Relaxed point defects in MnCo3Ge2 (P-3m1)

Each is one defect in a periodic cell, named by the atoms that it adds and removes. Nearby atoms may have rearranged, and its site needn't be the most stable one. Unless it was free, the lattice is the bulk crystal's, which may come from another functional.

One Mn vacancy (Co36Ge24Mn11, net moment 71 μB), relaxed in r2SCAN:
71
Lattice="8.036 0 -5.0257 -4.018 6.9594 -5.0257 4.018 6.9594 5.0257" pbc="T T T"
Co 4.004 6.952 -7.57
Ge 6.046 5.795 -6.556
Ge 4.021 9.273 -6.556
Ge 2.016 5.809 -6.549
Co 6.042 8.122 -5.968
Co 4.03 4.636 -5.946
Co 1.987 8.13 -5.932
Mn 2.012 3.492 -5.036
Mn 6.038 3.472 -5.019
Mn -0.055 7 -5.02
Mn 4.021 6.964 -5.04
Mn 2.02 10.449 -5.015
Mn 6.048 10.45 -5.028
Co 4.019 2.327 -4.111
Co 8.023 2.295 -4.059
Co -2.03 5.788 -4.059
Co 2.004 5.806 -4.109
Co 6.033 5.799 -4.118
Co 0.036 9.295 -4.051
Co 4.033 9.29 -4.116
Co 8.051 9.27 -4.111
Co 6.091 12.794 -4.132
Ge 6.015 1.168 -3.474
Ge 0.001 4.634 -3.487
Ge 4.023 4.641 -3.49
Ge 8.039 4.629 -3.496
Ge -1.982 8.127 -3.546
Ge 2.029 8.126 -3.486
Ge 6.036 8.119 -3.508
Ge 4.045 11.616 -3.492
Ge 8.041 11.583 -3.477
Co 4.023 0.01 -2.511
Co -1.979 3.453 -2.498
Co 2.018 3.465 -2.513
Co 6.017 3.486 -2.5
Co 0.016 6.943 -2.509
Co 4.025 6.96 -2.517
Co 8.052 6.96 -2.514
Co -1.994 10.449 -2.507
Co 6.033 10.448 -2.515
Co 2.033 10.468 -2.495
Ge 0.123 2.247 -1.472
Ge 3.928 2.266 -1.476
Ge 2.015 5.791 -1.524
Ge 6.028 5.794 -1.522
Ge 10.046 5.788 -1.537
Ge 0.016 9.304 -1.527
Ge 4.025 9.293 -1.522
Ge 8.073 9.267 -1.524
Ge 2.017 12.89 -1.472
Co 0.021 4.606 -0.911
Co 4.013 4.615 -0.907
Co 8.042 4.638 -0.916
Co 2.019 8.119 -0.913
Co 6.041 8.123 -0.931
Co 10.114 8.098 -0.888
Co 4.014 11.629 -0.913
Co 0.028 11.654 -0.882
Co 0.117 0.06 -0.039
Mn 2.021 3.405 0.006
Mn 0.013 6.947 -0.003
Mn 4.026 6.95 -0.003
Mn 8.065 6.963 -0.009
Mn 2.025 10.442 0.01
Co 2.023 5.783 0.922
Co 6.05 5.815 0.927
Co 4.038 9.272 0.926
Ge 4.044 4.647 1.542
Ge 2.026 8.115 1.535
Ge 6.043 8.124 1.5
Co 4.031 6.953 2.533

One Co vacancy (Co35Ge24Mn12, net moment 71.7 μB), relaxed in r2SCAN:
71
Lattice="8.036 0 -5.0257 -4.018 6.9594 -5.0257 4.018 6.9594 5.0257" pbc="T T T"
Co 0.031 6.957 -7.55
Co 6.016 3.493 -7.541
Co 4.025 6.963 -7.534
Ge 2.017 5.8 -6.558
Ge 6.028 5.812 -6.564
Ge 4.018 9.279 -6.532
Co 4.035 4.633 -5.938
Co 2.022 8.119 -5.941
Co 6.021 8.131 -5.941
Mn 6.103 3.434 -5.025
Mn 2.019 3.476 -5.02
Mn 0.005 6.963 -5.031
Mn 4.027 6.95 -5.013
Mn 8.03 6.962 -5.031
Mn 1.997 10.436 -5.013
Mn 6.031 10.451 -5.013
Co 4.049 2.311 -4.119
Co -2.017 5.831 -4.119
Co 2.011 5.799 -4.108
Co 6.041 5.771 -4.114
Co -0.032 9.281 -4.114
Co 4.018 9.279 -4.094
Co 8.035 9.281 -4.108
Co 6.045 12.785 -4.114
Ge 6.129 1.216 -3.544
Ge 8.033 4.523 -3.544
Ge -0.008 4.644 -3.49
Ge 4.023 4.63 -3.499
Ge 1.996 8.123 -3.498
Ge 6.03 8.106 -3.498
Ge -2.108 8.18 -3.544
Ge 4.028 11.608 -3.498
Ge 8.042 11.608 -3.499
Co 2.026 3.482 -2.516
Co 6.026 3.472 -2.508
Co 10.038 3.484 -2.508
Co 8.019 6.934 -2.524
Co -0.013 6.987 -2.524
Co 4.017 6.955 -2.507
Co 2.006 10.442 -2.507
Co 6.031 10.441 -2.507
Ge 0 2.32 -1.462
Ge 4.029 2.313 -1.538
Ge 2.008 5.807 -1.535
Ge 6.024 5.792 -1.533
Ge 10.033 5.794 -1.538
Ge -0.005 9.285 -1.533
Ge 4.018 9.279 -1.517
Ge 8.03 9.275 -1.535
Ge 2.015 12.756 -1.535
Co 2.033 1.148 -0.972
Co -0.002 4.666 -0.972
Co 10.023 8.105 -0.972
Co 4.004 4.628 -0.913
Co 8.029 4.628 -0.915
Co 2.005 8.126 -0.908
Co 6.023 8.113 -0.908
Co -0.003 11.617 -0.913
Co 4.026 11.599 -0.908
Mn 0.001 0.089 0
Mn 1.931 3.436 0
Mn 4.01 6.953 0.006
Mn 8.036 6.953 -0.005
Mn 2.007 10.45 0.006
Co 1.985 5.777 0.907
Co 6.026 5.798 0.918
Co 4.018 9.279 0.936
Ge 4.007 4.64 1.526
Ge 2.009 8.11 1.536
Ge 6.035 8.123 1.536
Co 4.012 6.944 2.51

One Ge vacancy (Co36Ge23Mn12, net moment 75.2 μB), relaxed in r2SCAN:
71
Lattice="8.036 0 -5.0257 -4.018 6.9594 -5.0257 4.018 6.9594 5.0257" pbc="T T T"
Co 6.024 3.482 -7.54
Co 4.023 6.935 -7.53
Co 4.018 9.279 -6.825
Ge 2.002 5.793 -6.567
Ge 6.042 5.803 -6.564
Co 4.029 4.626 -5.96
Co 2.046 8.135 -5.972
Co 5.995 8.144 -5.972
Mn 8.036 0.067 -5.021
Mn 6.085 3.446 -5.021
Mn 2.018 3.477 -5.023
Mn 4.025 6.941 -5.03
Mn 0.015 6.966 -5.035
Mn 8.023 6.97 -5.035
Mn 6.04 10.454 -5.03
Co 4.018 9.279 -4.308
Co 4.042 2.304 -4.119
Co -2.007 5.829 -4.119
Co 2.009 5.802 -4.113
Co 6.041 5.782 -4.112
Co -0.022 9.276 -4.112
Co 8.034 9.278 -4.113
Co 6.035 12.78 -4.112
Ge 6.133 1.218 -3.504
Ge 8.034 4.519 -3.504
Ge -0.005 4.642 -3.488
Ge 4.018 4.63 -3.51
Ge 2.022 8.136 -3.52
Ge 6.007 8.123 -3.52
Ge -2.112 8.182 -3.504
Ge 4.026 11.58 -3.52
Ge 8.044 11.604 -3.51
Co 2.013 3.481 -2.514
Co 6.003 3.488 -2.505
Co -0.001 6.974 -2.529
Co 4.013 6.981 -2.52
Co 8.024 6.952 -2.529
Co 2.03 10.432 -2.52
Co 6.01 10.424 -2.52
Co -1.99 10.456 -2.505
Ge 4.013 2.306 -1.538
Ge 2.001 5.809 -1.536
Ge 6.024 5.809 -1.541
Ge 10.035 5.811 -1.538
Ge 0.01 9.277 -1.541
Ge 4.018 9.279 -1.51
Ge 8.032 9.268 -1.536
Ge 2.021 12.761 -1.536
Ge 0 2.32 -1.434
Co 2.026 1.148 -0.934
Co 4.001 4.637 -0.935
Co 8.031 4.6 -0.946
Co 0.001 4.661 -0.934
Co 2.01 8.124 -0.908
Co 6.022 8.118 -0.908
Co 10.026 8.11 -0.934
Co 0.007 11.615 -0.935
Co 4.021 11.596 -0.908
Mn 1.951 3.447 0.005
Mn 6.008 3.483 -0.004
Mn 8.034 6.943 -0.01
Mn 4.011 6.953 0.003
Mn 2.007 10.448 0.003
Co 1.983 5.787 0.907
Co 6.029 5.799 0.912
Co 4.018 9.279 0.94
Ge 4.01 4.645 1.515
Ge 2.01 8.114 1.538
Ge 6.031 8.123 1.538
Co 4.017 6.956 2.511
Co 8.049 6.953 2.497
